Relaxed structures from a DFT study of CH3 adsorbed on Al/Sc-terminated Al3Sc(111) precovered with 16.4 Al per nm²

They can include metastable forms and reference structures, such as a clean host or a free molecule. Learned potentials proposed many of the starting structures, and made any amorphous part.

A slab (Al67CH3Sc16), relaxed in rev-vdW-DF2 with the first 32 atoms held:
87
Lattice="11.5808 0 0 -5.7904 10.0292 0 0 0 27.5" pbc="T T F"
Sc 0 0 6
Al 2.895 0 6
Sc 5.79 0 6
Al 8.686 0 6
Al -1.448 2.507 6
Al 1.448 2.507 6
Al 4.343 2.507 6
Al 7.238 2.507 6
Sc -2.895 5.015 6
Al 0 5.015 6
Sc 2.895 5.015 6
Al 5.79 5.015 6
Al -4.343 7.522 6
Al -1.448 7.522 6
Al 1.448 7.522 6
Al 4.343 7.522 6
Al 1.448 0.836 8.364
Al 4.343 0.836 8.364
Al 7.238 0.836 8.364
Al 10.133 0.836 8.364
Sc 0 3.343 8.364
Al 2.895 3.343 8.364
Sc 5.79 3.343 8.364
Al 8.686 3.343 8.364
Al -1.448 5.85 8.364
Al 1.448 5.85 8.364
Al 4.343 5.85 8.364
Al 7.238 5.85 8.364
Sc -2.895 8.358 8.364
Al 0 8.358 8.364
Sc 2.895 8.358 8.364
Al 5.79 8.358 8.364
Al 0 1.698 10.716
Al 5.792 1.694 10.734
Al 1.427 4.178 10.734
Al 4.34 4.177 10.729
Al 2.88 6.685 10.717
Sc 5.774 6.68 10.739
Al -4.341 9.198 10.71
Al -1.461 9.192 10.717
Al 1.45 9.193 10.71
Al 4.321 9.192 10.733
Sc 2.91 1.688 10.777
Sc 8.68 1.667 10.757
Al -1.486 4.203 10.772
Al 7.246 4.184 10.78
Al -2.908 6.684 10.794
Sc -0.019 6.703 10.762
Sc 0.001 0.04 13.001
Sc 0.01 10.005 13.024
Al -1.449 2.541 13.12
Al 1.433 2.493 13.148
Al 0 5.026 13.097
Sc 2.871 5.005 13.053
Al 5.744 4.952 13.113
Al 1.485 7.514 13.106
Al 7.171 7.546 13.082
Al 4.351 7.553 13.13
Al -2.877 9.988 13.068
Al 8.682 0.004 13.2
Al 7.198 2.517 13.169
Al -1.44 7.532 13.289
Al 4.323 2.469 13.376
Sc 8.654 5.055 13.357
Al 1.847 0.42 15.465
Al 6.493 1.221 15.549
Al -0.555 1.553 15.511
Al 1.418 5.766 15.501
Al 5.687 8.604 15.509
Al -1.438 9.44 15.472
Al 8.525 2.857 15.551
Al -0.818 4.234 15.566
Al 4.146 4.39 15.557
Al 6.344 5.838 15.581
Al -3.356 7.611 15.557
Al 1.099 8.53 15.55
Al 3.635 7.084 15.71
Al 1.685 3.121 15.777
Al 3.251 9.97 16.02
Al -0.939 6.857 16.194
Al 3.993 1.886 16.337
Al -2.973 5.21 16.846
Al 6.302 3.491 17.115
C 6.026 3.358 19.075
H 5.115 2.803 19.344
H 6.887 2.848 19.534
H 5.956 4.366 19.513

A slab (Al67CH3Sc16), relaxed in rev-vdW-DF2 with the first 32 atoms held:
87
Lattice="11.5808 0 0 -5.7904 10.0292 0 0 0 27.5" pbc="T T F"
Sc 0 0 6
Al 2.895 0 6
Sc 5.79 0 6
Al 8.686 0 6
Al -1.448 2.507 6
Al 1.448 2.507 6
Al 4.343 2.507 6
Al 7.238 2.507 6
Sc -2.895 5.015 6
Al 0 5.015 6
Sc 2.895 5.015 6
Al 5.79 5.015 6
Al -4.343 7.522 6
Al -1.448 7.522 6
Al 1.448 7.522 6
Al 4.343 7.522 6
Al 1.448 0.836 8.364
Al 4.343 0.836 8.364
Al 7.238 0.836 8.364
Al 10.133 0.836 8.364
Sc 0 3.343 8.364
Al 2.895 3.343 8.364
Sc 5.79 3.343 8.364
Al 8.686 3.343 8.364
Al -1.448 5.85 8.364
Al 1.448 5.85 8.364
Al 4.343 5.85 8.364
Al 7.238 5.85 8.364
Sc -2.895 8.358 8.364
Al 0 8.358 8.364
Sc 2.895 8.358 8.364
Al 5.79 8.358 8.364
Sc 2.892 1.691 10.74
Al 5.79 1.678 10.727
Al -1.443 4.165 10.736
Al 4.328 4.191 10.711
Al 7.221 4.166 10.723
Al -2.909 6.689 10.706
Al 2.889 6.704 10.739
Sc 5.794 6.689 10.736
Al -1.466 9.191 10.705
Al 1.457 9.186 10.713
Al -0.005 1.667 10.803
Sc 8.684 1.675 10.784
Al 1.422 4.18 10.753
Sc -0.016 6.67 10.752
Al -4.357 9.213 10.781
Al 4.363 9.216 10.78
Sc 8.646 5.02 13.027
Al -1.501 7.521 13.045
Sc 0.002 9.989 12.997
Al 2.921 0.007 13.092
Al 4.361 2.473 13.097
Sc 2.905 5.048 13.062
Al 5.766 4.986 13.091
Al 1.41 7.537 13.1
Al 4.362 7.521 13.123
Al 8.671 -0.001 13.179
Al 7.239 2.498 13.249
Al -1.437 2.551 13.204
Al 1.48 2.556 13.162
Al -4.339 7.533 13.162
Al -0.005 5.046 13.337
Sc 0.006 0.009 13.356
Al -0.549 8.189 15.431
Al 4.653 0.845 15.48
Al 6.868 4.98 15.548
Al 4.329 6.028 15.456
Al -2.718 6.777 15.479
Al 0.521 1.958 15.564
Al 4.536 3.478 15.573
Al -2.19 3.873 15.608
Al 1.908 4.185 15.622
Al 3.919 8.652 15.59
Al -3.578 9.727 15.635
Al 1.491 9.836 15.571
Al 9.59 1.239 15.726
Al 1.839 6.928 15.662
Al 6.372 7.675 15.868
Al 7.094 2.372 16.061
Al -0.336 5.576 16.29
Al 2.8 2.006 17.087
Al 5.716 9.947 17.159
C 2.938 1.975 19.056
H 3.044 0.946 19.429
H 3.811 2.556 19.393
H 2.038 2.414 19.512

A slab (Al67CH3Sc16), relaxed in rev-vdW-DF2 with the first 32 atoms held:
87
Lattice="11.5808 0 0 -5.7904 10.0292 0 0 0 27.5" pbc="T T F"
Sc 0 0 6
Al 2.895 0 6
Sc 5.79 0 6
Al 8.686 0 6
Al -1.448 2.507 6
Al 1.448 2.507 6
Al 4.343 2.507 6
Al 7.238 2.507 6
Sc -2.895 5.015 6
Al 0 5.015 6
Sc 2.895 5.015 6
Al 5.79 5.015 6
Al -4.343 7.522 6
Al -1.448 7.522 6
Al 1.448 7.522 6
Al 4.343 7.522 6
Al 1.448 0.836 8.364
Al 4.343 0.836 8.364
Al 7.238 0.836 8.364
Al 10.133 0.836 8.364
Sc 0 3.343 8.364
Al 2.895 3.343 8.364
Sc 5.79 3.343 8.364
Al 8.686 3.343 8.364
Al -1.448 5.85 8.364
Al 1.448 5.85 8.364
Al 4.343 5.85 8.364
Al 7.238 5.85 8.364
Sc -2.895 8.358 8.364
Al 0 8.358 8.364
Sc 2.895 8.358 8.364
Al 5.79 8.358 8.364
Sc 2.892 1.691 10.74
Al 5.79 1.678 10.727
Al -1.443 4.165 10.736
Al 4.328 4.191 10.711
Al 7.221 4.166 10.723
Al -2.909 6.689 10.706
Al 2.89 6.704 10.739
Sc 5.794 6.69 10.736
Al -1.466 9.191 10.705
Al 1.457 9.186 10.713
Al -0.005 1.667 10.803
Sc 8.684 1.675 10.784
Al 1.422 4.18 10.753
Sc -0.016 6.67 10.752
Al -4.357 9.213 10.781
Al 4.363 9.216 10.78
Sc 8.645 5.02 13.027
Al -1.501 7.52 13.045
Sc 0.002 9.988 12.997
Al 2.921 0.007 13.091
Al 4.361 2.473 13.096
Sc 2.906 5.048 13.062
Al 5.765 4.986 13.09
Al 1.41 7.537 13.101
Al 4.362 7.521 13.123
Al 8.67 -0.001 13.179
Al 7.238 2.498 13.25
Al -1.438 2.551 13.205
Al 1.48 2.556 13.162
Al -4.339 7.533 13.161
Al -0.005 5.046 13.336
Sc 0.006 0.009 13.356
Al -0.551 8.19 15.431
Al 4.651 0.845 15.479
Al 6.867 4.98 15.547
Al 4.328 6.029 15.456
Al -2.719 6.777 15.479
Al 0.519 1.961 15.564
Al 4.536 3.478 15.571
Al -2.192 3.873 15.609
Al 1.908 4.186 15.622
Al 3.917 8.653 15.59
Al -3.579 9.729 15.634
Al 1.49 9.836 15.571
Al 9.589 1.24 15.725
Al 1.837 6.929 15.664
Al 6.371 7.675 15.866
Al 7.092 2.372 16.062
Al -0.337 5.576 16.29
Al 2.8 2.007 17.086
Al 5.716 9.948 17.157
C 2.94 1.978 19.055
H 2.991 0.946 19.434
H 3.842 2.513 19.389
H 2.064 2.466 19.51

A slab (Al67Sc16), relaxed in rev-vdW-DF2 with the first 32 atoms held:
83
Lattice="11.5808 0 0 -5.7904 10.0292 0 0 0 27.5" pbc="T T F"
Sc 0 0 6
Al 2.895 0 6
Sc 5.79 0 6
Al 8.686 0 6
Al -1.448 2.507 6
Al 1.448 2.507 6
Al 4.343 2.507 6
Al 7.238 2.507 6
Sc -2.895 5.015 6
Al 0 5.015 6
Sc 2.895 5.015 6
Al 5.79 5.015 6
Al -4.343 7.522 6
Al -1.448 7.522 6
Al 1.448 7.522 6
Al 4.343 7.522 6
Al 1.448 0.836 8.364
Al 4.343 0.836 8.364
Al 7.238 0.836 8.364
Al 10.133 0.836 8.364
Sc 0 3.343 8.364
Al 2.895 3.343 8.364
Sc 5.79 3.343 8.364
Al 8.686 3.343 8.364
Al -1.448 5.85 8.364
Al 1.448 5.85 8.364
Al 4.343 5.85 8.364
Al 7.238 5.85 8.364
Sc -2.895 8.358 8.364
Al 0 8.358 8.364
Sc 2.895 8.358 8.364
Al 5.79 8.358 8.364
Sc 2.885 1.679 10.75
Al 5.783 1.669 10.722
Al -1.445 4.173 10.729
Al 1.423 4.183 10.726
Al 4.333 4.178 10.694
Al 7.221 4.166 10.718
Al -2.901 6.694 10.697
Al 2.89 6.718 10.73
Sc 5.793 6.687 10.73
Al -1.474 9.19 10.729
Al 1.456 9.188 10.733
Al -0.009 1.661 10.784
Sc 8.669 1.673 10.794
Sc -0.005 6.688 10.786
Al -4.365 9.22 10.785
Al 4.359 9.214 10.774
Sc 2.914 5.032 13.004
Sc 8.638 5.042 13.001
Sc -0.007 10.002 13.026
Al 4.363 2.483 13.073
Al 1.441 2.574 13.141
Al 10.085 2.561 13.1
Al 5.754 4.985 13.079
Al -1.488 7.518 13.121
Al 4.361 7.517 13.11
Al -4.322 7.569 13.096
Al 8.666 -0.001 13.155
Al 1.455 7.534 13.222
Al 2.91 0.012 13.251
Al 0.007 5.032 13.25
Sc 0.002 0.045 13.355
Al 7.228 2.511 13.36
Al -2.865 6.617 15.437
Al 4.647 0.861 15.534
Al -0.26 2.572 15.452
Al 4.263 3.502 15.535
Al 4.089 6.124 15.507
Al 3.867 8.813 15.499
Al 1.427 9.817 15.542
Al 8.932 3.748 15.556
Al 1.752 4.387 15.563
Al 6.23 7.742 15.614
Al -0.696 8.21 15.598
Al 2.139 1.724 15.691
Al 6.566 5.015 15.661
Al -0.575 5.446 16.03
Al 1.679 7.077 15.993
Al -3.19 9.211 16.139
Al 6.748 2.365 16.205
Al 9.255 1.24 16.526
Al 0.113 0.158 16.716
